Relaxed structures from a DFT study of gaseous AlBrI; name: bromoiodoaluminium

They can include metastable forms and fragments. An ion may have rearranged or come apart. Learned potentials proposed many of the starting structures.

The neutral form of AlBrI (1 Al, 1 Br and 1 I atoms, doublet), relaxed in ωB97X-D3(BJ):
3
pbc="F F F"
Al -0.637 -0.277 -0.415
Br -1.08 0.947 1.429
I 1.717 -0.67 -1.014

The cation of AlBrI (1 Al, 1 Br and 1 I atoms, charge +1, singlet), relaxed in ωB97X-D3(BJ):
3
pbc="F F F"
Al -0.043 0.023 0.04
Br -1.54 0.876 1.316
I 1.583 -0.899 -1.355

The anion of AlBrI (1 Al, 1 Br and 1 I atoms, charge -1, singlet), relaxed in ωB97X-D3(BJ):
3
pbc="F F F"
Al 0 0.796 -0.8
Br -0.684 1.009 1.533
I 0.684 -1.805 -0.732
